Relaxed structures from a DFT study of OH on P's site in free-standing monolayer phosphorene

They can include metastable forms and reference structures, such as a clean host or a free molecule. Learned potentials proposed many of the starting structures, and made any amorphous part.

A slab (HOP143, charge -1, net moment 1 μB), relaxed in HSE06:
145
Lattice="19.7035 0 0 0 27.4992 0 0 0 18" pbc="T T F"
P 16.345 26.93 7.505
P 14.679 25.495 7.596
P 18.019 25.476 7.588
P 13.094 27.026 7.633
P 11.529 2.723 7.719
P 14.823 2.72 7.697
P 18.128 2.695 7.701
P 13.176 4.19 7.749
P 8.153 21.041 7.749
P 11.438 20.999 7.724
P 14.737 20.993 7.711
P 18.048 21.023 7.725
P 9.81 22.488 7.725
P 13.087 22.456 7.693
P 16.379 22.462 7.699
P 19.685 22.504 7.746
P 8.149 25.625 7.749
P 11.429 25.586 7.682
P 9.811 27.077 7.716
P 19.527 27.084 7.681
P 8.244 2.727 7.801
P 6.599 4.191 7.84
P 9.886 4.193 7.776
P 16.488 4.155 7.8
P 1.665 7.274 7.848
P 4.966 7.309 7.809
P 8.246 7.303 7.796
P 11.53 7.288 7.799
P 14.816 7.275 7.812
P 18.091 7.273 7.843
P 0.025 8.744 7.831
P 13.177 8.747 7.808
P 16.452 8.744 7.818
P 3.3 8.753 7.824
P 6.608 8.78 7.793
P 9.893 8.764 7.798
P 1.649 11.862 7.807
P 4.934 11.865 7.8
P 8.224 11.869 7.794
P 11.506 11.869 7.793
P 14.787 11.868 7.797
P 18.07 11.864 7.804
P 0.007 13.331 7.795
P 3.289 13.331 7.795
P 6.576 13.333 7.79
P 9.863 13.338 7.787
P 13.145 13.337 7.787
P 16.429 13.333 7.791
P 1.633 16.447 7.775
P 4.912 16.447 7.776
P 8.191 16.446 7.772
P 11.474 16.442 7.766
P 14.764 16.443 7.763
P 18.053 16.444 7.767
P 3.271 17.916 7.77
P 6.55 17.916 7.766
P 9.832 17.912 7.759
P 13.117 17.908 7.752
P 16.407 17.909 7.751
P 19.693 17.913 7.761
P 1.629 21.047 7.755
P 4.877 21.07 7.772
P 3.241 22.545 7.782
P 6.523 22.527 7.766
P 6.54 27.132 7.823
P 4.981 2.705 7.909
P 0.077 4.144 7.919
P 3.326 4.156 7.91
P 4.828 25.739 7.862
P 1.574 25.769 7.895
P 3.209 27.242 7.992
P 1.703 2.686 8.168
O 19.259 0.326 9.154
P 16.365 0.233 9.585
P 18.167 1.498 9.602
P 13.163 0.35 9.724
P 14.829 1.785 9.728
P 14.722 24.768 9.717
P 17.994 24.779 9.719
P 9.905 0.393 9.804
P 11.555 1.84 9.779
P 9.82 18.747 9.839
P 13.109 18.742 9.83
P 16.396 18.748 9.826
P 3.262 18.752 9.848
P 6.539 18.755 9.844
P 19.68 18.753 9.837
P 1.619 20.219 9.835
P 4.898 20.225 9.848
P 8.181 20.22 9.835
P 11.465 20.21 9.82
P 14.749 20.211 9.809
P 18.035 20.218 9.815
P 9.816 23.318 9.806
P 13.09 23.298 9.769
P 16.362 23.304 9.769
P 19.639 23.323 9.825
P 8.184 24.796 9.83
P 11.462 24.777 9.775
P 6.666 0.41 9.914
P 8.296 1.88 9.876
P 6.618 5.038 9.915
P 9.895 4.998 9.868
P 13.171 4.963 9.853
P 16.459 4.957 9.901
P 11.545 6.45 9.878
P 14.814 6.424 9.889
P 1.672 6.477 9.939
P 4.996 6.534 9.902
P 8.271 6.486 9.883
P 18.066 6.467 9.934
P 0.017 9.587 9.905
P 3.306 9.588 9.901
P 6.596 9.59 9.881
P 9.877 9.586 9.884
P 13.159 9.581 9.889
P 16.435 9.584 9.896
P 1.66 11.054 9.895
P 4.949 11.055 9.886
P 8.236 11.057 9.881
P 11.519 11.051 9.881
P 14.795 11.053 9.885
P 18.075 11.053 9.892
P 3.283 14.167 9.872
P 6.566 14.164 9.87
P 9.851 14.17 9.868
P 13.134 14.172 9.867
P 16.416 14.172 9.868
P 19.7 14.17 9.871
P 1.64 15.635 9.862
P 4.924 15.634 9.863
P 8.205 15.634 9.861
P 11.49 15.639 9.858
P 14.774 15.641 9.855
P 18.058 15.639 9.857
P 6.525 23.346 9.85
P 3.225 23.368 9.868
P 1.554 24.817 9.914
P 4.884 24.822 9.902
P 5.068 1.898 10
P 0.013 5.008 9.973
P 3.366 5.067 9.953
P 3.373 0.51 10.114
P 1.975 2.192 10.341
H 0.829 1.386 10.495

A slab (HOP143), relaxed in HSE06:
145
Lattice="19.7035 0 0 0 27.4992 0 0 0 18" pbc="T T F"
P 0.002 4.3 7.827
P 1.653 7.306 7.843
P 18.052 7.306 7.844
P 6.582 8.737 7.842
P 13.124 8.737 7.843
P 0.001 8.768 7.815
P 3.302 8.765 7.823
P 16.403 8.765 7.823
P 1.644 11.873 7.798
P 4.931 11.869 7.804
P 8.212 11.864 7.808
P 11.493 11.864 7.809
P 14.774 11.869 7.805
P 18.061 11.873 7.799
P 0.001 13.342 7.796
P 3.289 13.34 7.799
P 6.574 13.337 7.804
P 9.853 13.334 7.808
P 13.131 13.337 7.805
P 16.416 13.34 7.8
P 1.645 16.455 7.822
P 4.933 16.454 7.826
P 8.216 16.452 7.83
P 11.489 16.452 7.831
P 14.772 16.454 7.827
P 18.06 16.455 7.822
P 0.001 17.923 7.843
P 3.29 17.923 7.844
P 16.415 17.922 7.845
P 1.593 2.777 7.946
P 18.113 2.777 7.94
P 3.308 4.19 7.915
P 16.399 4.19 7.92
P 4.931 7.277 7.865
P 8.213 7.256 7.882
P 11.492 7.257 7.883
P 14.774 7.277 7.865
P 9.853 8.727 7.851
P 6.576 17.922 7.851
P 9.853 17.927 7.853
P 13.129 17.922 7.852
P 1.652 21.021 7.9
P 4.956 21.019 7.907
P 14.748 21.018 7.909
P 18.053 21.02 7.901
P 8.218 21.065 7.933
P 11.487 21.065 7.934
P 3.309 22.478 7.944
P 16.396 22.478 7.945
P 4.904 2.68 7.995
P 14.802 2.68 7.996
P 6.569 4.133 7.981
P 9.853 4.114 8.002
P 13.137 4.133 7.981
P 0.001 22.486 7.951
P 6.569 22.522 7.958
P 9.853 22.538 7.978
P 13.136 22.522 7.96
P 1.676 25.474 7.988
P 18.029 25.472 7.989
P 3.196 27.077 8.023
P 16.509 27.075 8.022
P 8.201 2.655 8.057
P 11.505 2.654 8.057
P 4.891 25.666 8.076
P 8.2 25.67 8.068
P 11.505 25.671 8.069
P 14.814 25.665 8.078
P 6.536 27.124 8.099
P 9.852 27.134 8.102
P 13.169 27.124 8.1
P -0.001 26.866 8.288
P 0 5.089 9.911
P 1.652 6.539 9.938
P 18.054 6.541 9.939
P 0.001 9.6 9.887
P 3.288 9.6 9.893
P 6.57 9.592 9.906
P 9.852 9.589 9.912
P 13.135 9.592 9.907
P 16.417 9.6 9.894
P 1.644 11.066 9.88
P 4.932 11.064 9.887
P 8.213 11.058 9.892
P 11.493 11.058 9.892
P 14.773 11.065 9.888
P 18.061 11.066 9.881
P 0.001 14.149 9.878
P 3.286 14.148 9.881
P 6.57 14.146 9.886
P 9.852 14.143 9.89
P 13.135 14.146 9.887
P 16.42 14.148 9.882
P 1.644 15.616 9.891
P 4.929 15.615 9.895
P 8.213 15.613 9.9
P 11.492 15.613 9.901
P 14.776 15.614 9.897
P 18.062 15.616 9.892
P 0.001 18.701 9.936
P 3.29 18.701 9.936
P 6.578 18.698 9.945
P 9.852 18.711 9.946
P 13.126 18.698 9.947
P 16.415 18.7 9.937
O -0.001 26.97 9.932
P 18.146 2.199 10.045
P 6.556 5.032 10.025
P 9.853 5.022 10.041
P 13.15 5.032 10.025
P 3.278 5.053 9.98
P 16.428 5.055 9.985
P 4.925 6.514 9.964
P 8.208 6.49 9.982
P 11.497 6.49 9.983
P 14.781 6.514 9.964
P 1.647 20.167 9.962
P 4.937 20.164 9.969
P 8.211 20.177 9.984
P 11.494 20.176 9.985
P 14.768 20.163 9.971
P 18.059 20.167 9.963
P 3.314 23.209 10.047
P 16.391 23.208 10.048
P 3.07 0.524 10.064
P 16.635 0.523 10.062
P 4.821 1.917 10.094
P 14.885 1.916 10.095
P 1.557 2.199 10.052
P 0.001 23.222 10.052
P 6.564 23.304 10.056
P 9.852 23.315 10.073
P 13.14 23.303 10.058
P 1.673 24.665 10.07
P 4.898 24.744 10.116
P 14.807 24.743 10.118
P 18.031 24.664 10.071
P 8.201 24.778 10.112
P 11.503 24.777 10.113
H 0.004 0.407 10.204
P 6.496 0.446 10.17
P 9.852 0.44 10.186
P 13.209 0.446 10.171
P 8.18 1.909 10.162
P 11.526 1.909 10.162

A slab (HOP143, charge -2), relaxed in HSE06:
145
Lattice="19.7035 0 0 0 27.4992 0 0 0 18" pbc="T T F"
P 14.768 2.831 7.226
P 17.969 2.843 7.22
P 16.355 4.372 7.237
P 13.176 27.06 7.246
P 8.16 2.724 7.334
P 11.458 2.762 7.256
P 9.79 4.203 7.31
P 13.087 4.244 7.277
P 8.168 7.308 7.335
P 11.454 7.332 7.315
P 14.727 7.322 7.314
P 6.517 8.762 7.344
P 9.803 8.786 7.336
P 13.094 8.805 7.332
P 16.396 8.764 7.332
P 1.623 11.861 7.336
P 4.903 11.868 7.336
P 8.187 11.878 7.331
P 11.472 11.88 7.33
P 14.761 11.871 7.327
P 18.047 11.862 7.331
P 3.261 13.334 7.338
P 6.542 13.341 7.334
P 9.83 13.347 7.331
P 13.121 13.343 7.331
P 16.408 13.335 7.333
P 19.688 13.331 7.338
P 1.64 16.449 7.333
P 4.921 16.447 7.33
P 8.209 16.441 7.326
P 11.498 16.44 7.326
P 14.784 16.443 7.329
P 18.065 16.448 7.332
P 0.001 17.919 7.334
P 3.282 17.918 7.33
P 6.569 17.91 7.324
P 9.855 17.907 7.321
P 13.141 17.909 7.322
P 16.424 17.915 7.329
P 1.654 21.041 7.343
P 4.942 21.011 7.327
P 8.233 21.002 7.316
P 11.523 21.008 7.316
P 14.806 21.027 7.327
P 18.082 21.036 7.339
P 0.014 22.513 7.35
P 3.311 22.494 7.348
P 6.592 22.473 7.309
P 9.877 22.469 7.301
P 13.159 22.486 7.31
P 16.441 22.504 7.34
P 1.689 25.599 7.349
P 4.942 25.588 7.347
P 8.238 25.577 7.299
P 11.532 25.593 7.28
P 14.834 25.609 7.298
P 6.596 27.039 7.336
P 9.878 27.048 7.268
P 16.457 27.107 7.346
P 0.021 4.169 7.408
P 6.482 4.152 7.394
P 1.61 7.255 7.365
P 4.885 7.278 7.357
P 18.029 7.28 7.353
P 3.238 8.738 7.363
P 19.682 8.737 7.353
P 18.112 25.661 7.404
P 3.315 27.077 7.421
P 4.876 2.646 7.487
P 3.158 4.016 7.546
P 0.059 27.103 7.681
P 1.506 2.594 7.822
H 0.155 27.14 9.098
P 18.139 1.951 9.182
P 9.898 0.404 9.329
P 13.179 0.47 9.284
P 16.486 0.574 9.345
P 11.509 1.885 9.305
P 14.791 1.949 9.285
P 6.649 0.346 9.416
P 8.246 1.843 9.383
P 9.817 5.02 9.387
P 13.091 5.029 9.368
P 16.361 5.016 9.368
P 4.883 6.486 9.444
P 8.172 6.481 9.409
P 11.452 6.492 9.382
P 14.728 6.498 9.386
P 17.997 6.494 9.442
P 3.256 9.578 9.434
P 6.537 9.589 9.418
P 9.82 9.6 9.414
P 13.101 9.602 9.413
P 16.389 9.579 9.413
P 19.677 9.571 9.428
P 1.613 11.043 9.417
P 18.037 11.041 9.41
P 4.894 11.053 9.416
P 8.175 11.062 9.409
P 11.461 11.073 9.41
P 14.756 11.057 9.406
P 3.273 14.16 9.415
P 6.556 14.163 9.411
P 9.841 14.163 9.408
P 13.129 14.159 9.408
P 16.413 14.156 9.411
P 19.695 14.157 9.414
P 1.632 15.628 9.411
P 4.914 15.631 9.409
P 8.199 15.631 9.406
P 11.488 15.628 9.405
P 14.773 15.626 9.407
P 18.055 15.626 9.409
P 0.009 18.74 9.411
P 3.292 18.739 9.407
P 6.581 18.727 9.401
P 9.866 18.727 9.397
P 13.149 18.731 9.398
P 16.43 18.738 9.406
P 1.652 20.21 9.415
P 4.943 20.2 9.406
P 8.225 20.195 9.397
P 11.507 20.197 9.396
P 14.787 20.205 9.404
P 18.071 20.209 9.413
P 0.022 23.326 9.425
P 3.331 23.279 9.434
P 6.607 23.292 9.384
P 9.893 23.305 9.37
P 13.165 23.325 9.38
P 16.427 23.318 9.42
P 1.696 24.764 9.402
P 4.969 24.759 9.42
P 8.247 24.76 9.375
P 11.522 24.785 9.362
P 14.798 24.802 9.381
P 18.071 24.793 9.443
P 3.362 0.331 9.526
P 4.993 1.769 9.528
P 3.249 5.013 9.546
P 6.528 5.018 9.45
P 19.622 5.002 9.476
P 1.586 6.459 9.458
P 1.879 1.986 10.147
O 0.74 1.26 10.78

A slab (HOP143, charge -2), relaxed in HSE06:
145
Lattice="19.7035 0 0 0 27.4992 0 0 0 18" pbc="T T F"
P 11.486 2.729 7.634
P 9.841 4.192 7.61
P 13.129 4.193 7.627
P 16.394 4.273 7.608
P 1.635 7.244 7.636
P 18.055 7.249 7.626
P 4.926 7.293 7.597
P 8.2 7.325 7.571
P 11.487 7.333 7.564
P 14.756 7.305 7.581
P 3.261 8.733 7.6
P 16.428 8.74 7.589
P 19.7 8.717 7.608
P 6.552 8.786 7.574
P 9.841 8.795 7.569
P 13.13 8.802 7.567
P 1.635 11.866 7.578
P 4.916 11.876 7.571
P 8.203 11.888 7.565
P 11.489 11.888 7.565
P 14.778 11.877 7.567
P 18.061 11.867 7.575
P 3.271 13.342 7.587
P 16.424 13.342 7.584
P 19.7 13.338 7.59
P 6.555 13.35 7.58
P 9.846 13.357 7.575
P 13.138 13.35 7.577
P 1.637 16.467 7.629
P 4.919 16.463 7.622
P 8.207 16.455 7.616
P 11.494 16.455 7.615
P 14.783 16.462 7.62
P 18.065 16.467 7.628
P 6.567 17.926 7.645
P 9.851 17.923 7.64
P 13.136 17.925 7.642
P 4.914 2.711 7.721
P 8.204 2.722 7.653
P 14.786 2.754 7.656
P 3.263 4.18 7.693
P 6.551 4.174 7.655
P 0 17.94 7.662
P 3.28 17.935 7.654
P 16.422 17.934 7.652
P 4.929 21.026 7.727
P 8.211 21.031 7.719
P 11.499 21.031 7.716
P 14.781 21.028 7.722
P 9.855 22.495 7.739
P 13.142 22.498 7.748
P 9.857 27.033 7.719
P 13.163 27.042 7.745
P 17.991 2.715 7.808
P 0.009 4.096 7.756
P 1.636 21.063 7.76
P 18.076 21.061 7.758
P 0.003 22.545 7.84
P 3.298 22.51 7.789
P 6.568 22.497 7.753
P 16.415 22.508 7.782
P 8.201 25.576 7.764
P 11.514 25.578 7.757
P 6.555 27.042 7.771
P 1.665 2.646 7.942
P 4.88 25.616 7.875
P 14.834 25.611 7.853
P 1.623 25.617 8
P 18.097 25.625 8.015
P 3.253 27.089 7.984
P 16.461 27.088 7.952
P 19.701 27.08 8.499
P 11.484 6.525 9.644
P 9.845 9.611 9.647
P 13.124 9.605 9.646
P 4.913 11.057 9.649
P 8.201 11.075 9.643
P 11.487 11.078 9.643
P 14.778 11.057 9.644
P 8.245 1.912 9.733
P 11.479 1.918 9.712
P 3.303 5.019 9.749
P 16.381 5.018 9.699
P 6.572 5.055 9.706
P 9.847 5.06 9.667
P 13.119 5.059 9.685
P 1.635 6.466 9.731
P 4.924 6.513 9.685
P 8.207 6.522 9.653
P 14.763 6.52 9.665
P 18.043 6.471 9.72
P 3.279 9.58 9.667
P 6.565 9.602 9.65
P 16.411 9.579 9.659
P 19.697 9.572 9.673
P 1.633 11.043 9.656
P 18.057 11.042 9.652
P 3.279 14.143 9.672
P 6.562 14.145 9.666
P 9.849 14.145 9.662
P 13.136 14.144 9.664
P 16.419 14.142 9.67
P 19.701 14.142 9.675
P 1.638 15.61 9.692
P 4.92 15.612 9.687
P 8.206 15.611 9.682
P 11.493 15.61 9.681
P 14.779 15.611 9.685
P 18.06 15.61 9.691
P 6.574 18.693 9.741
P 9.854 18.696 9.734
P 13.134 18.694 9.738
P 16.418 18.702 9.749
P 9.866 0.443 9.757
P 6.613 0.461 9.798
P 13.128 0.487 9.761
P 4.995 1.929 9.813
P 14.744 1.96 9.754
P 19.687 4.996 9.791
P 0.001 18.707 9.761
P 3.287 18.702 9.752
P 1.647 20.172 9.807
P 4.935 20.163 9.785
P 8.213 20.163 9.775
P 11.494 20.163 9.773
P 14.772 20.164 9.781
P 18.059 20.172 9.805
P 6.591 23.278 9.846
P 9.86 23.294 9.823
P 13.125 23.284 9.84
P 8.219 24.758 9.841
P 11.497 24.763 9.835
P 16.421 0.595 9.945
P 18.012 2.06 9.864
P 3.332 23.221 9.897
P 16.378 23.224 9.89
P 4.942 24.733 9.926
P 14.772 24.741 9.91
P 3.32 0.559 10.003
P 1.717 2.011 10.033
P 0.004 23.246 9.957
P 1.691 24.685 10.015
P 18.019 24.683 10.028
O 19.684 26.952 10.13
H 0.307 0.337 10.436

A slab (HOP143), relaxed in rev-vdW-DF2:
145
Lattice="19.8523 0 0 0 27.2467 0 0 0 18" pbc="T T F"
P 16.477 26.705 7.474
P 14.933 2.678 7.649
P 18.252 2.667 7.644
P 14.798 25.243 7.569
P 18.163 25.222 7.555
P 13.199 26.8 7.606
P 19.686 26.855 7.637
P 11.61 2.676 7.676
P 9.951 4.169 7.73
P 13.27 4.17 7.7
P 8.3 7.212 7.74
P 11.613 7.198 7.743
P 6.649 8.714 7.737
P 9.962 8.698 7.739
P 13.274 8.681 7.749
P 4.967 11.735 7.749
P 8.282 11.742 7.738
P 11.592 11.744 7.734
P 14.899 11.742 7.74
P 0.008 13.23 7.749
P 3.312 13.229 7.749
P 6.621 13.23 7.741
P 9.935 13.237 7.733
P 13.245 13.238 7.733
P 16.554 13.233 7.74
P 1.648 16.281 7.742
P 4.949 16.28 7.743
P 8.25 16.281 7.734
P 11.562 16.279 7.725
P 14.88 16.278 7.722
P 18.194 16.28 7.73
P 3.298 17.776 7.744
P 6.597 17.777 7.737
P 9.904 17.772 7.726
P 13.22 17.769 7.717
P 16.536 17.771 7.718
P 19.847 17.774 7.734
P 1.649 20.838 7.738
P 8.214 20.831 7.728
P 11.529 20.787 7.699
P 14.858 20.783 7.689
P 18.193 20.818 7.703
P 9.887 22.3 7.703
P 13.191 22.269 7.669
P 16.511 22.281 7.679
P 19.844 22.323 7.731
P 11.522 25.333 7.657
P 8.215 25.365 7.727
P 9.888 26.844 7.69
P 8.297 2.676 7.763
P 16.603 4.149 7.75
P 6.636 4.161 7.798
P 1.673 7.182 7.802
P 4.994 7.216 7.756
P 14.927 7.185 7.759
P 18.225 7.184 7.792
P 0.023 8.679 7.781
P 3.318 8.688 7.774
P 16.574 8.681 7.762
P 1.66 11.734 7.758
P 18.207 11.737 7.752
P 4.914 20.864 7.758
P 6.573 22.345 7.751
P 3.269 22.366 7.77
P 4.87 25.476 7.837
P 6.593 26.896 7.796
P 5.01 2.643 7.88
P 0.079 4.121 7.876
P 3.332 4.106 7.879
P 1.593 25.512 7.862
P 3.24 27.009 7.953
P 1.694 2.614 8.158
O 19.421 0.329 9.155
P 16.496 0.222 9.592
P 18.307 1.516 9.6
P 13.264 0.338 9.734
P 14.945 1.797 9.728
P 14.84 24.564 9.73
P 18.143 24.584 9.732
P 9.98 0.374 9.815
P 11.64 1.85 9.781
P 13.266 4.899 9.842
P 13.211 18.548 9.84
P 9.896 18.553 9.849
P 16.526 18.557 9.838
P 11.554 20.041 9.833
P 14.864 20.043 9.825
P 18.177 20.053 9.832
P 9.898 23.084 9.825
P 13.197 23.067 9.783
P 16.498 23.083 9.788
P 11.555 24.57 9.79
P 6.715 0.381 9.926
P 8.354 1.882 9.883
P 9.964 4.933 9.859
P 16.581 4.894 9.896
P 6.66 4.973 9.909
P 1.678 6.433 9.938
P 8.326 6.446 9.87
P 11.626 6.411 9.864
P 14.921 6.386 9.88
P 18.198 6.432 9.927
P 5.025 6.492 9.891
P 0.013 9.478 9.897
P 3.326 9.477 9.893
P 6.643 9.479 9.866
P 9.95 9.476 9.864
P 13.256 9.473 9.869
P 16.556 9.477 9.882
P 1.669 10.97 9.887
P 4.983 10.969 9.877
P 8.296 10.972 9.864
P 11.603 10.968 9.86
P 14.904 10.971 9.867
P 18.209 10.97 9.881
P 3.306 14.012 9.872
P 6.616 14.009 9.865
P 9.926 14.015 9.857
P 13.233 14.021 9.856
P 16.541 14.02 9.862
P 19.849 14.016 9.87
P 1.652 15.507 9.868
P 4.961 15.503 9.868
P 8.267 15.505 9.859
P 11.576 15.512 9.852
P 14.887 15.514 9.851
P 18.195 15.512 9.859
P 3.288 18.558 9.869
P 6.59 18.562 9.861
P 19.833 18.561 9.855
P 1.635 20.053 9.859
P 4.936 20.057 9.874
P 8.245 20.052 9.853
P 3.249 23.147 9.899
P 6.579 23.114 9.877
P 19.795 23.097 9.851
P 1.566 24.627 9.936
P 4.927 24.619 9.927
P 8.253 24.588 9.851
P 5.1 1.889 10.013
P 0.003 4.94 9.971
P 3.385 4.999 9.956
P 3.393 0.475 10.122
P 1.971 2.17 10.37
H 0.836 1.324 10.526

A slab (HOP143, charge -1, net moment 1 μB), relaxed in r2SCAN+rVV10:
145
Lattice="19.7268 0 0 0 27.5215 0 0 0 18" pbc="T T F"
P 1.644 11.867 7.832
P 4.931 11.87 7.83
P 8.22 11.875 7.828
P 11.507 11.876 7.825
P 14.797 11.872 7.826
P 18.085 11.868 7.83
P 0.002 13.337 7.818
P 3.286 13.339 7.818
P 6.573 13.341 7.815
P 9.863 13.345 7.812
P 13.153 13.343 7.811
P 16.443 13.34 7.814
P 1.643 16.46 7.801
P 4.93 16.458 7.801
P 8.218 16.454 7.798
P 11.504 16.453 7.795
P 14.795 16.456 7.796
P 18.085 16.459 7.799
P 0 17.932 7.805
P 3.288 17.93 7.804
P 6.576 17.926 7.803
P 9.861 17.925 7.798
P 13.147 17.924 7.798
P 16.438 17.928 7.799
P 4.939 21.04 7.841
P 14.779 21.029 7.828
P 1.647 21.056 7.845
P 8.216 21.055 7.84
P 11.502 21.053 7.836
P 18.081 21.051 7.839
P 8.218 2.716 7.949
P 11.511 2.713 7.949
P 3.295 4.219 7.941
P 6.572 4.179 7.95
P 9.866 4.18 7.933
P 13.158 4.176 7.948
P 16.432 4.206 7.931
P 1.647 7.277 7.916
P 4.943 7.296 7.897
P 8.22 7.303 7.888
P 11.509 7.302 7.887
P 14.79 7.299 7.891
P 18.084 7.283 7.909
P 0.005 8.75 7.885
P 3.286 8.752 7.884
P 6.58 8.776 7.873
P 9.865 8.769 7.872
P 13.149 8.774 7.867
P 16.444 8.757 7.877
P -0.001 22.526 7.888
P 3.301 22.517 7.876
P 6.571 22.523 7.863
P 9.86 22.523 7.86
P 13.15 22.517 7.853
P 16.419 22.504 7.862
P 1.67 25.569 7.949
P 8.211 25.644 7.917
P 11.512 25.645 7.916
P 18.055 25.557 7.942
P 6.564 27.114 7.948
P 9.862 27.109 7.933
P 4.921 2.723 7.965
P 14.806 2.715 7.964
P 0.013 4.176 8.005
P 4.898 25.674 7.97
P 14.823 25.67 7.965
P 3.237 27.121 8.027
P 13.16 27.114 7.951
P 16.488 27.114 7.999
P 1.66 2.716 8.12
P 18.082 2.721 8.097
P 19.708 26.982 8.247
P 13.15 9.616 9.946
P 1.645 11.074 9.934
P 4.932 11.079 9.931
P 8.223 11.088 9.93
P 11.508 11.087 9.927
P 14.797 11.081 9.927
P 18.084 11.075 9.932
P 0 14.175 9.902
P 3.287 14.174 9.902
P 6.575 14.175 9.899
P 9.863 14.174 9.897
P 13.152 14.175 9.896
P 16.44 14.175 9.898
P 1.643 15.643 9.894
P 4.931 15.643 9.893
P 8.219 15.642 9.89
P 11.507 15.642 9.888
P 14.796 15.643 9.889
P 18.083 15.643 9.891
P -0.001 18.736 9.901
P 3.289 18.733 9.901
P 6.58 18.726 9.9
P 9.862 18.732 9.893
P 13.144 18.723 9.894
P 16.435 18.731 9.895
P 1.646 20.202 9.92
P 4.938 20.195 9.92
P 8.219 20.199 9.916
P 11.505 20.198 9.912
P 14.785 20.192 9.91
P 18.078 20.201 9.915
O 19.618 27.106 9.881
P 6.579 0.421 10.026
P 9.864 0.411 10.024
P 13.147 0.415 10.031
P 4.93 1.876 10.048
P 8.226 1.883 10.031
P 11.503 1.881 10.033
P 3.311 5.037 10.025
P 6.58 5.04 10.023
P 9.866 5.036 10.007
P 13.152 5.039 10.02
P 16.422 5.044 10.013
P 1.658 6.504 10.024
P 4.944 6.518 9.999
P 8.224 6.505 9.987
P 11.507 6.505 9.986
P 14.786 6.519 9.993
P 18.074 6.509 10.015
P 0.001 9.606 9.961
P 3.291 9.607 9.96
P 6.581 9.616 9.952
P 9.865 9.618 9.95
P 16.438 9.609 9.954
P 3.309 23.272 9.986
P 6.577 23.313 9.967
P 9.861 23.315 9.96
P 13.144 23.308 9.957
P 16.407 23.252 9.972
P 19.723 23.273 9.997
P 1.66 24.733 10.023
P 18.047 24.716 10.02
P 4.928 24.774 10.029
P 8.218 24.783 9.988
P 11.507 24.78 9.985
P 14.797 24.762 10.021
H 0.317 0.459 10.144
P 3.228 0.488 10.111
P 16.497 0.466 10.087
P 14.801 1.867 10.051
P 0 5.044 10.062
P 1.684 2.045 10.205
P 17.98 2.099 10.192

A slab (HOP143, charge -1, net moment 1 μB), relaxed in rev-vdW-DF2:
145
Lattice="19.8523 0 0 0 27.2467 0 0 0 18" pbc="T T F"
P 4.974 7.204 7.846
P 8.272 7.212 7.838
P 11.581 7.212 7.838
P 14.881 7.205 7.845
P 0.003 8.676 7.843
P 3.306 8.682 7.839
P 6.622 8.711 7.825
P 9.927 8.703 7.827
P 13.231 8.71 7.822
P 16.547 8.685 7.834
P 1.653 11.734 7.8
P 4.961 11.738 7.797
P 8.272 11.744 7.795
P 11.58 11.744 7.794
P 14.891 11.74 7.795
P 18.2 11.734 7.798
P 0.001 13.229 7.798
P 3.305 13.23 7.797
P 6.614 13.234 7.794
P 9.926 13.239 7.791
P 13.237 13.235 7.792
P 16.548 13.231 7.795
P 1.653 16.285 7.803
P 4.961 16.281 7.802
P 8.271 16.276 7.801
P 11.578 16.275 7.799
P 14.89 16.28 7.8
P 18.2 16.284 7.802
P 0 17.78 7.817
P 3.309 17.777 7.815
P 6.619 17.772 7.814
P 9.925 17.77 7.81
P 13.231 17.77 7.81
P 16.543 17.775 7.812
P 4.953 2.668 7.934
P 8.271 2.66 7.921
P 11.584 2.658 7.922
P 14.901 2.665 7.932
P 6.614 4.146 7.911
P 9.928 4.148 7.894
P 13.24 4.146 7.909
P 3.319 4.189 7.901
P 16.529 4.188 7.885
P 1.657 7.18 7.869
P 18.197 7.185 7.865
P 1.657 20.829 7.867
P 4.973 20.809 7.863
P 8.27 20.827 7.864
P 11.577 20.825 7.862
P 14.873 20.8 7.854
P 18.197 20.825 7.863
P 0 22.324 7.917
P 3.325 22.31 7.896
P 6.613 22.317 7.884
P 9.924 22.318 7.884
P 13.235 22.312 7.877
P 16.523 22.299 7.885
P 8.265 25.362 7.928
P 11.588 25.363 7.928
P 6.608 26.856 7.946
P 9.927 26.851 7.932
P 13.246 26.856 7.949
P 0.01 4.153 7.958
P 1.679 25.288 7.963
P 18.173 25.281 7.966
P 4.931 25.392 7.98
P 14.92 25.39 7.98
P 3.258 26.861 8.017
P 16.595 26.858 8.004
P 1.666 2.667 8.081
P 18.193 2.676 8.058
P 19.837 26.728 8.272
P 6.623 9.497 9.944
P 9.927 9.499 9.944
P 13.232 9.497 9.94
P 16.541 9.487 9.949
P 1.655 10.975 9.932
P 4.963 10.982 9.928
P 8.274 10.992 9.927
P 11.58 10.991 9.926
P 14.891 10.983 9.926
P 18.199 10.975 9.931
P 0 14.006 9.923
P 3.307 14.005 9.923
P 6.616 14.005 9.92
P 9.926 14.003 9.918
P 13.236 14.006 9.918
P 16.545 14.006 9.921
P 1.654 15.498 9.925
P 4.961 15.497 9.925
P 8.271 15.496 9.923
P 11.58 15.496 9.922
P 14.89 15.498 9.922
P 18.198 15.498 9.924
P 9.925 18.52 9.945
P 13.227 18.511 9.946
P 16.541 18.521 9.947
O 19.759 26.81 9.93
P 8.279 1.892 10.047
P 11.578 1.891 10.048
P 3.332 4.964 10.018
P 6.621 4.974 10.015
P 9.928 4.972 10
P 13.234 4.974 10.013
P 16.525 4.966 10.005
P 1.669 6.456 10.012
P 4.974 6.473 9.982
P 8.275 6.462 9.972
P 11.58 6.462 9.972
P 14.882 6.473 9.98
P 18.186 6.457 10.006
P 0 9.482 9.956
P 3.312 9.486 9.953
P -0.001 18.528 9.953
P 3.31 18.522 9.951
P 6.622 18.513 9.95
P 1.657 20.017 9.976
P 4.971 20.007 9.977
P 8.271 20.011 9.975
P 11.579 20.01 9.972
P 14.879 20.005 9.97
P 18.193 20.016 9.974
P 3.332 23.02 10.037
P 16.511 23.001 10.027
P 6.62 23.065 10.022
P 9.925 23.068 10.018
P 13.229 23.06 10.016
P 8.27 24.56 10.041
P 11.582 24.557 10.039
P 6.621 0.406 10.054
P 9.928 0.397 10.053
P 13.235 0.405 10.057
P 3.249 0.473 10.13
P 16.613 0.468 10.116
P 4.96 1.885 10.062
P 14.899 1.884 10.064
P 0 4.972 10.051
P 19.85 23.023 10.06
P 1.675 24.506 10.079
P 4.958 24.549 10.08
P 14.894 24.538 10.078
P 18.16 24.489 10.083
H 0.275 0.464 10.209
P 1.701 2.071 10.206
P 18.11 2.122 10.186
